Relaxed surfaces of Sc5GeS4 (I4/m)

Miller indices refer to the conventional cell with roughly a = 8.4 Å, c = 5.3 Å. A slab's termination, or an adsorbate's site, needn't be the most stable one. Unless it was free, the lattice is the bulk crystal's, which may come from another functional.

A (001) slab (4 Ge, 16 S and 20 Sc atoms), relaxed in r2SCAN:
40
Lattice="8.351 0 0 0 8.351 0 0 0 22.8041" pbc="T T F"
Ge 4.175 4.175 7.162
S 5.848 0.815 7.383
S 0.815 2.503 7.383
S 7.536 5.848 7.383
S 2.503 7.536 7.383
Sc 0 0 7.626
Sc 3.338 1.697 7.627
Sc 6.654 3.338 7.627
Sc 1.697 5.013 7.627
Sc 5.013 6.654 7.627
Sc 4.175 4.175 10.008
Sc 5.838 0.85 10.107
S 3.346 1.663 10.109
Sc 0.85 2.513 10.107
S 6.688 3.346 10.109
S 1.663 5.005 10.109
Sc 7.501 5.838 10.107
S 5.005 6.688 10.109
Sc 2.513 7.501 10.107
Ge 0 0 10.156
Ge 4.175 4.175 12.648
S 5.838 0.83 12.695
Sc 3.326 1.663 12.697
S 0.83 2.513 12.695
Sc 6.688 3.326 12.697
Sc 1.663 5.025 12.697
S 7.521 5.838 12.695
Sc 5.025 6.688 12.697
S 2.513 7.521 12.695
Sc 0 0 12.796
Sc 5.872 0.837 15.177
Sc 0.837 2.479 15.177
Sc 4.175 4.175 15.178
Sc 7.514 5.872 15.177
Sc 2.479 7.514 15.177
S 3.361 1.673 15.421
S 6.678 3.361 15.421
S 1.673 4.99 15.421
S 4.99 6.678 15.421
Ge 0 0 15.642

A (310) slab (4 Ge, 16 S and 20 Sc atoms), relaxed in r2SCAN:
40
Lattice="5.2694 0 0 2.6347 13.204 0 0 0 22.8439" pbc="T T F"
Ge 2.635 10.555 7.199
S 2.635 0.064 7.4
S 5.269 2.638 7.372
S 2.635 5.265 7.351
S 5.269 7.888 7.432
Sc 5.269 5.285 7.62
Sc 5.269 10.565 7.597
Sc 2.635 13.175 7.622
Sc 2.635 2.648 7.707
Sc 2.635 7.938 7.671
Sc 2.635 0.001 10.066
Sc 5.269 2.629 10.122
Sc 2.635 5.281 10.133
Ge 5.269 5.281 10.144
Sc 5.269 7.927 10.128
Sc 2.635 10.562 10.057
S 5.269 10.558 10.112
S 2.635 13.2 10.109
S 2.635 2.625 10.155
S 2.635 7.942 10.179
Sc 0 0 12.711
Ge 2.635 0.001 12.7
Sc 2.635 2.653 12.722
S 5.269 2.657 12.689
S 2.635 5.286 12.735
S 5.269 7.927 12.732
S 2.635 10.544 12.665
Sc 5.269 10.559 12.716
Sc 5.269 5.281 12.778
Sc 2.635 7.924 12.787
Sc 5.269 2.633 15.137
Sc 2.635 5.311 15.222
Sc 5.269 7.921 15.247
Sc 2.635 10.547 15.173
Sc 5.269 13.201 15.224
S 5.269 5.218 15.444
S 5.269 10.597 15.412
S 5.269 0.016 15.493
S 2.635 2.644 15.472
Ge 2.635 7.931 15.645
